Relaxed structures: amorphous Sn61Ga30Ge9 oxide

A learned potential made each cell by melting and quenching, and DFT then relaxed it at 0 K.

A cell of the glass, with its volume free (Ga10Ge3O63Sn21), relaxed in r2SCAN+rVV10:
97
Lattice="10.5744 0 0 0 10.5744 0 0 0 10.5744" pbc="T T T"
O 4.193 9.69 0.045
Sn 0.421 0.228 0.309
O 4.525 3.221 0.272
Ge 1.454 5.841 0.582
Ga 2.693 2.949 0.738
Sn 5.853 4.742 0.989
O 5.431 6.696 1.276
O 0.21 6.994 1.347
Ga 6.569 8.195 1.337
O 10.143 1.706 1.435
Ga 6.556 1.542 1.451
Sn 9.225 3.516 1.456
O 0.464 4.355 1.513
O 8.487 5.433 1.52
O 7.104 3.276 1.646
O 8.343 7.881 1.584
O 1.996 10.433 1.639
O 10.229 9.779 2.031
Sn 3.924 10.079 1.999
O 2.394 5.609 2.182
O 7.658 0.574 2.512
O 5.063 1.377 2.548
O 2.391 2.748 2.555
O 3.068 8.281 2.592
O 5.72 9.347 2.569
O 4.81 4.547 2.686
Sn 9.425 6.728 2.932
Sn 3.934 6.496 3.043
Sn 9.527 0.813 3.202
Ga 1.388 4.325 3.176
Sn 1.333 9.246 3.265
O 9.29 2.842 3.581
Ga 5.314 3.037 3.735
O 3.296 0.029 3.936
O 0.171 7.805 3.981
O 10.425 5.293 4.055
O 5.418 7.169 4.057
Sn 6.461 10.498 4.104
O 0.664 0.441 4.204
Sn 2.322 1.722 4.422
O 8.218 7.14 4.467
O 6.615 4.249 4.565
O 8.339 10.043 4.695
O 6.371 1.784 4.844
O 1.224 3.296 4.812
O 3.854 3.051 4.896
O 2.724 5.75 4.863
Sn 6.646 6.174 5.2
O 2.135 8.557 5.162
Ga 10.092 3.836 5.269
O 5.282 9.73 5.54
Sn 1.082 6.857 5.707
Ga 3.372 9.764 5.773
Ga 8.585 8.618 5.866
Sn 7.097 3.13 6.216
O 2.482 0.782 6.313
Sn 3.69 4.532 6.33
O 9.077 2.778 6.408
O 0.395 5.095 6.629
O 5.12 5.996 6.554
O 7.036 7.769 6.637
O 10.046 7.776 6.57
O 7.634 5.108 6.811
O 5.275 3.486 7.148
Ga 5.601 8.813 7.192
O 3.775 9.088 7.517
O 9.097 9.783 7.491
O 2.762 3.252 7.7
O 2.814 5.734 7.773
O 1.456 7.829 7.773
O 7.192 2.216 8.048
Ge 0.05 8.884 8.033
Sn 2.25 1.332 8.248
Sn 6.534 6.085 8.189
O 6.489 10.068 8.229
O 0.455 2.571 8.26
Sn 1.234 4.501 8.401
Sn 9.101 2.277 8.623
O 4.295 1.066 8.71
Sn 3.205 7.504 8.722
O 5.224 7.494 8.777
O 1.075 10.273 8.827
Sn 5.395 2.763 9.014
Ga 8.192 9.642 9.207
O 7.814 7.061 9.306
O 6.168 4.641 9.558
O 0.225 5.797 9.647
O 9.865 8.625 9.69
Ge 5.47 10.396 9.665
O 9.181 0.62 9.782
O 8.938 3.62 10.033
O 2.234 4.424 10.24
O 6.284 1.323 10.264
O 1.949 1.6 10.277
Sn 9.272 6.82 10.55
O 2.558 7.139 10.521
O 6.852 9.434 10.558

A cell of the glass, with its volume free (Ga10Ge3O63Sn21), relaxed in r2SCAN+rVV10:
97
Lattice="10.7117 0 0 0 10.7117 0 0 0 10.7117" pbc="T T T"
O 8.601 2.288 0.233
O 1.089 1.396 0.309
O 10.315 6.98 0.329
Ga 7.676 3.926 0.379
O 3.8 0.522 0.598
O 9.352 4.774 0.688
Sn 7.599 0.58 0.774
Sn 10.435 2.799 0.838
Ge 4.009 5.428 0.777
Sn 2.848 2.26 1.128
O 5.49 6.302 1.148
O 6.787 9.453 1.183
O 4.259 3.763 1.297
O 4.334 8.69 1.383
O 2.67 6.297 1.484
O 1.661 8.856 1.455
O 1.395 3.584 1.793
O 6.104 1.334 1.996
O 6.981 4.042 2.049
Ga 9.52 6.622 2
O 7.682 7.05 2.264
Sn 4.693 10.565 2.293
O 8.494 0.134 2.548
O 9.67 8.448 2.475
O 9.851 2.584 2.767
Ga 6.515 5.721 2.758
Sn 3.103 7.806 2.753
O 3.722 1.761 2.936
Ga 0.518 9.194 2.895
Sn 5.425 3.026 2.979
Sn 7.768 8.98 3.052
O 10.274 5.661 3.347
O 0.602 0.201 3.48
O 3.27 9.743 3.545
Sn 0.472 3.896 3.623
Ga 9.58 0.986 3.709
O 4.999 4.952 3.663
O 5.918 9.678 3.674
O 1.395 7.868 3.924
O 4.375 7.374 4.275
O 1.841 5.064 4.523
O 7.267 5.649 4.56
O 1.51 2.519 4.724
O 6.31 2.503 4.679
Ga 1.92 0.702 4.774
O 8.539 9.027 4.879
O 9.945 3.613 5.305
Sn 4.613 9.289 5.294
O 9.006 0.942 5.412
Sn 0.83 6.595 5.371
O 3.597 0.57 5.514
Sn 5.431 6.085 5.507
Sn 4.992 1.887 5.999
Ga 2.255 3.901 6.046
Sn 8.376 4.652 5.954
O 9.597 6.271 6.022
O 4.039 3.636 6.07
O 6.132 8.067 6.089
O 5.87 10.682 6.221
O 0.897 0.196 6.297
O 3.102 8.638 6.353
Sn 7.544 9.665 6.443
Sn 10.165 1.95 6.636
O 0.565 7.987 6.838
O 6.684 5.114 6.925
O 1.804 5.584 6.929
O 1.172 2.897 7.287
O 4.449 6.189 7.33
O 8.483 3.046 7.353
Sn 1.81 9.521 7.521
Ga 9.721 7.285 7.59
O 8.043 0.414 7.944
O 5.406 2.003 7.929
O 8.758 8.823 7.88
Ga 2.797 6.397 8.276
O 2.717 0.395 8.486
O 10.398 1.118 8.53
Ga 7.222 2.155 8.481
Sn 5.832 5.53 8.682
O 9.372 5.854 8.661
Ge 9.423 10.287 8.89
Sn 1.501 1.986 9.031
O 2.681 8.18 8.998
O 0.341 9.349 9.093
O 5.26 9.605 9.309
Sn 4.555 0.751 9.407
O 6.792 3.97 9.509
O 6.705 7.078 9.492
O 1.367 6.131 9.602
O 4.017 5.539 9.711
O 3.256 2.579 9.817
O 0.299 3.673 9.812
O 6.437 1.335 10.035
Ge 10.45 5.426 9.958
Sn 1.237 8.038 10.425
O 9.007 10.24 10.551
Sn 5.706 8.257 10.687

A cell of the glass, with its volume free (Ga10Ge3O63Sn21), relaxed in r2SCAN+rVV10:
97
Lattice="10.5043 0 0 0 10.5043 0 0 0 10.5043" pbc="T T T"
Sn 5.456 0.959 0.003
Ge 2.513 9.674 0.077
Ga 9.143 7.874 0.171
O 3.694 5.563 0.351
Ga 8.565 0.65 0.583
Sn 8.274 4.532 0.619
O 4.997 2.816 0.737
O 3.91 0.086 0.836
O 5.578 8.113 0.817
O 2.69 8.132 1.048
O 9.311 9.56 1.095
Sn 0.883 2.156 1.225
O 6.434 5.341 1.204
O 1.558 0.148 1.379
O 1.807 3.974 1.377
O 0.071 7.466 1.378
O 6.863 0.551 1.519
Sn 0.707 5.619 1.584
O 8.148 7.435 1.932
O 9.604 1.677 1.963
O 7.519 3.187 2.006
O 9.543 4.713 2.245
Sn 6.271 7.074 2.324
Ga 5.722 2.918 2.467
Ga 3.029 7.631 2.789
Sn 2.972 0.491 2.941
Sn 9.585 8.491 2.887
O 1.88 2.161 3.071
O 1.746 6.348 3.106
O 4.446 6.508 3.075
O 4.834 1.249 3.173
Sn 6.552 0.165 3.543
Sn 8.938 3.002 3.527
O 5.899 8.779 3.527
O 3.071 9.164 3.759
O 5.26 3.936 3.89
O 0.402 9.488 3.983
O 8.331 9.721 4.029
O 7.194 1.928 4.21
O 9.75 6.824 4.226
O 6.742 6.563 4.367
O 0.383 4.054 4.571
Ga 4.675 5.601 4.704
O 9.929 1.666 4.757
O 2.202 0.574 4.939
O 8.015 4.181 4.942
Sn 1.034 5.975 4.954
Sn 1.307 2.363 5.167
Ge 6.287 8.264 5.25
Ga 6.304 3.28 5.326
O 2.861 5.093 5.288
Ge 1.746 9.33 5.269
Ga 9.481 10.451 5.331
Sn 8.418 6.063 5.552
O 1.973 7.619 5.628
O 6.083 10.103 5.618
O 4.824 7.392 5.811
O 5.253 4.657 6.3
O 7.719 7.873 6.33
O 3.129 2.52 6.378
O 0.276 9.594 6.446
O 10.296 6.099 6.62
O 3.056 9.678 6.713
O 8.552 0.088 7.027
O 6.536 2.363 6.967
Sn 3.402 4.411 7.109
O 0.924 1.564 7.195
O 7.593 5.53 7.347
O 9.26 3.276 7.4
Sn 6.585 0.322 7.517
Sn 3.978 8.092 7.483
Sn 2.805 0.929 7.72
Ga 7.592 3.695 7.825
O 2.916 6.398 7.855
O 1.446 4.307 7.978
O 5.87 8.848 7.953
Sn 0.891 6.345 8.266
Sn 10.031 9.811 8.323
Sn 7.199 7.253 8.404
O 4.663 0.849 8.538
Sn 0.072 2.704 8.664
O 3.944 3.782 8.935
O 5.462 6.423 9.039
O 0.304 8.075 9.042
O 8.353 8.738 9.136
O 1.719 10.383 9.135
O 3.511 8.618 9.351
O 7.127 0.785 9.478
O 9.793 0.901 9.573
O 7.055 3.775 9.59
O 1.762 2.414 9.859
O 8.519 6.232 9.921
Ga 2.413 4.256 10.066
Sn 5.326 4.633 10.147
O 1.107 5.661 10.107
O 9.859 3.457 10.414
Ga 4.199 7.326 10.477

A cell of the glass, with its volume free (Ga12Ge3O66Sn21), relaxed in r2SCAN+rVV10:
102
Lattice="10.7475 0 0 0 10.7475 0 0 0 10.7475" pbc="T T T"
O 3.141 6.954 0.136
O 3.004 1.102 0.238
Ge 6.002 4.314 0.166
O 7.703 4.641 0.231
Sn 1.212 4.772 0.153
Sn 5.115 7.431 0.298
O 8.964 9.674 0.431
Ga 8.651 6.237 0.521
O 0.432 0.759 0.767
O 1.293 8.717 0.79
O 10.015 4.73 0.883
Ga 4.128 10.426 1.03
O 7.058 7.531 1.05
Ga 7.199 9.671 1.089
O 5.931 0.305 1.188
O 5.186 5.54 1.179
Ga 10.608 9.786 1.282
O 8.379 2.038 1.454
O 5.509 3.116 1.463
O 1.208 6.113 1.737
O 1.648 3.646 1.892
O 4.373 8.627 1.858
Sn 1.848 1.638 1.991
Sn 3.791 4.285 2.105
O 9.34 6.917 2.127
Sn 2.496 7.641 2.074
Sn 6.738 1.79 2.548
O 2.94 10.718 2.481
Ga 10.483 5.507 2.75
O 7.18 9.342 2.925
O 3.547 6.232 3.007
O 10.106 9.543 3.041
O 3.443 2.456 3.069
Sn 7.588 7.355 3.114
O 7.342 5.43 3.329
O 1.743 8.597 3.648
O 0.834 0.989 3.705
O 9.912 4.164 3.929
Ga 9.815 0.404 3.991
O 5.565 0.702 3.956
O 8.171 1.057 4.039
O 4.609 4.448 4.057
O 6.659 2.98 4.198
O 5.797 7.579 4.151
Ga 5.729 9.56 4.185
O 0.423 6.279 4.433
Sn 2.402 10.451 4.393
Ge 4.736 6.177 4.49
O 8.743 7.751 4.74
Sn 0.018 8.218 4.671
Sn 3.455 3.032 4.975
Sn 7.813 4.403 4.95
O 4.049 9.505 5.034
O 2.098 4.41 5.372
Ge 0.144 4.607 5.481
O 2.73 1.254 5.648
Sn 6.639 1.392 5.633
O 9.851 10.073 5.587
O 3.594 6.815 5.701
O 6.824 9.947 5.748
O 6.102 5.51 5.835
O 1.542 9.362 5.977
O 4.898 2.537 6.242
O 10.716 2.948 6.156
O 9.178 5.228 6.177
Sn 8.222 8.719 6.409
O 7.883 2.749 6.467
Ga 3.428 8.609 6.588
Ga 2.499 5.793 6.864
O 10.256 7.933 6.937
O 0.706 5.448 7.059
Ga 3.904 1.192 7.186
O 5.193 8.191 7.419
Sn 0.152 9.952 7.374
Sn 5.782 6.273 7.637
O 7.722 7.138 7.565
O 5.788 0.748 7.653
Sn 9.526 2.673 7.676
O 3.476 10.203 7.742
O 3.951 5.066 7.79
O 2.497 7.527 7.839
O 0.318 1.109 7.965
Sn 9.772 6.165 7.999
O 8.879 9.838 8.024
O 2.944 2.201 8.459
Sn 5.321 9.828 8.59
O 9.332 4.379 8.802
Ga 3.889 3.686 9.048
O 1.024 9.714 9.172
O 8.723 1.823 9.273
O 5.662 3.505 9.42
O 0.804 6.228 9.547
Ga 8.533 8.897 9.546
Sn 1.471 1.198 9.635
O 5.863 6.263 9.592
O 9.164 7.18 9.748
Sn 1.886 7.948 9.685
O 6.744 9.233 9.891
O 0.535 2.985 10.076
O 4.186 9.268 10.171
Sn 9.14 3.095 10.71
O 3.158 4.223 10.683

A cell of the glass, with its volume free (Ga10Ge3O65Sn22), relaxed in r2SCAN+rVV10:
100
Lattice="10.789 0 0 0 10.789 0 0 0 10.789" pbc="T T T"
O 2.723 7.046 0.317
Ga 8.018 7.21 0.318
O 8.821 10.579 0.532
O 5.224 8.761 0.557
O 1.969 2.092 0.819
O 6.944 1.621 0.942
O 9.905 7.431 0.94
O 4.25 4.741 1
O 6.563 6.194 0.957
O 1.104 4.819 1.072
Sn 6.731 10.281 1.103
O 8.879 4.873 1.162
Sn 3.35 8.796 1.316
Ga 9.512 9.139 1.56
O 7.697 8.621 1.712
O 3.966 0.014 1.807
Sn 2.812 5.668 1.899
O 1.606 9.263 2.103
Sn 10.361 5.759 2.168
Ga 7.264 5.47 2.533
O 3.812 7.315 2.621
Ga 7.125 2.049 2.771
O 10.051 9.98 3.044
O 6.574 0.214 3.051
O 1.317 6.454 3.072
O 7.498 3.81 3.308
O 8.748 6.451 3.287
O 5.147 2.367 3.47
O 2.986 4.408 3.581
O 5.595 5.506 3.641
Sn 4.6 0.209 3.749
O 8.779 1.724 3.737
O 10.631 4.488 3.768
Ge 4.663 3.996 4.032
O 5.302 9.033 3.998
Sn 1.058 9.564 3.971
Ga 4.771 7.221 4.228
Ga 9.053 10.761 4.419
Sn 9.059 3.596 4.669
O 2.843 10.269 4.728
O 8.241 8.774 4.792
Sn 1.66 5.548 4.928
O 0.332 8 4.9
O 0.052 0.152 5.162
Sn 9.34 7.123 5.191
O 3.412 6.516 5.344
O 5.178 0.233 5.746
O 8.419 5.365 5.723
Sn 6.511 9.338 5.665
O 4.669 3.926 5.795
O 7.926 0.127 5.901
O 10.611 2.993 5.926
O 5.725 7.427 5.94
O 7.692 2.859 6.085
O 2.637 1.712 6.245
O 0.126 5.928 6.204
Sn 0.692 1.276 6.643
O 2.125 4.354 6.581
Ga 6.232 3.697 6.738
Sn 3.482 10.707 6.864
Ga 8.208 1.431 7.116
Sn 4.428 6.451 7.236
O 8.79 7.47 7.257
Sn 0.237 4.325 7.446
O 6.3 5.333 7.544
O 1.517 10.282 7.494
Sn 3.374 3.039 7.731
Ga 8.121 5.74 7.673
O 2.587 7.046 7.717
O 4.215 9.117 7.741
O 6.805 9.386 7.686
O 9.932 1.496 7.829
O 5.423 2.506 7.888
O 9.14 4.221 8.192
Ge 8.364 8.792 8.341
O 1.376 2.828 8.521
O 3.402 1.086 8.618
O 9.603 9.927 8.557
O 3.924 4.798 8.694
O 7.718 1.313 8.899
O 5.137 7.008 9.155
Ge 1.258 9.82 9.215
O 0.64 5.129 9.332
Sn 5.441 9.002 9.299
Sn 1.785 6.725 9.412
O 0.576 8.256 9.452
O 8.319 6.151 9.569
Sn 9.512 0.833 9.771
Sn 6.135 2.064 9.836
O 7.469 8.581 9.872
O 6.833 3.944 10.022
O 5.601 0.079 10.132
O 0.639 0.396 10.08
Ga 8.698 4.379 10.138
O 2.832 9.786 10.24
Sn 5.347 5.306 10.277
O 4.406 2.584 10.546
O 9.82 2.78 10.451
Sn 0.96 3.325 10.513
Sn 3.334 0.961 10.737

A cell of the glass, with its volume free (Ga10Ge4O65Sn21), relaxed in r2SCAN+rVV10:
100
Lattice="10.7908 0 0 0 10.7908 0 0 0 10.7908" pbc="T T T"
O 8.262 6.056 0.202
Ge 1.112 3.041 0.312
Ga 9.383 7.59 0.262
Sn 9.999 10.71 0.427
O 8.265 9.205 0.497
O 3.084 7.985 0.719
O 10.72 1.726 0.815
O 5.66 7.893 0.798
O 0.229 7.188 0.996
O 5.078 2.306 1.104
O 2.497 2.172 1.164
Sn 3.801 3.868 1.292
Sn 3.847 0.617 1.516
O 5.359 5.304 1.478
Ga 1.46 8.799 1.471
Sn 6.934 1.686 1.636
O 5.9 10.68 1.644
O 8.158 3.408 1.664
O 0.334 3.991 1.658
O 2.762 5.535 1.808
Sn 7.342 5.26 1.9
O 8.729 0.822 2.025
O 10.555 9.611 2.007
Sn 4.169 6.988 2.144
Sn 6.859 8.983 2.15
O 2.552 10.113 2.338
Sn 0.844 5.855 2.413
O 7.833 7.187 2.466
Sn 9.903 2.522 2.556
O 1.767 7.595 3.062
O 3.807 3.534 3.276
O 5.222 8.389 3.266
O 9.902 5.697 3.412
O 4.176 0.767 3.499
O 6.657 2.304 3.631
O 10.764 1.183 3.807
O 7.908 9.522 3.756
O 7.285 5.153 3.903
Sn 9.806 10.132 3.881
O 1.337 4.507 4.088
O 4.239 6.219 4.081
Ga 4.894 2.279 4.23
Ga 2.845 10.506 4.263
O 9.362 3.275 4.361
Sn 8.514 6.92 4.432
O 10.094 8.19 4.521
Ga 7.542 3.533 4.729
O 1.058 9.968 4.702
Ga 1.248 8.082 4.823
Sn 3.163 4.743 4.903
Ga 10.543 4.6 5.013
Sn 4.926 7.776 5.195
O 3.242 8.929 5.256
O 2.432 1.355 5.531
O 4.692 3.564 5.59
O 1.905 6.492 5.646
O 6.852 7.061 5.607
Ga 0.678 0.805 5.742
O 9.685 0.081 5.947
O 5.279 1.189 5.877
O 9.569 5.892 5.98
O 5.935 9.183 6.363
O 7.637 3.558 6.555
O 10.761 3.597 6.773
O 2.675 4.041 6.837
Sn 3.745 2.223 6.974
O 4.373 6.928 6.969
O 0.603 8.252 7.024
Ge 5.513 10.709 7.039
O 8.671 8.283 7.173
Sn 2.491 7.329 7.398
Ga 6.855 7.847 7.394
Ge 9.146 3.551 7.471
O 0.855 0.077 7.627
Sn 9.986 9.753 7.625
O 3.9 0.133 7.709
Sn 10.142 6.75 7.725
O 6.899 0.441 7.988
O 1.21 5.986 8.324
O 4.969 2.749 8.439
O 2.337 2.015 8.547
Sn 1.584 3.964 8.459
O 9.06 5.123 8.467
O 8.764 2.342 8.613
O 6.594 6.513 8.609
O 2.944 8.675 8.826
Sn 6.79 2.346 8.857
Sn 2.31 10.783 9.02
O 6.098 9.058 9.055
O 9.921 7.886 9.331
O 9.222 10.55 9.318
Ge 7.576 5.427 9.463
O 0.153 3.428 9.662
Ga 7.386 10.25 9.671
O 6.833 4.001 10.038
Sn 4.464 8.693 10.186
O 2.52 4.123 10.398
O 3.862 10.633 10.435
O 7.141 1.139 10.471
O 1.061 10.099 10.531
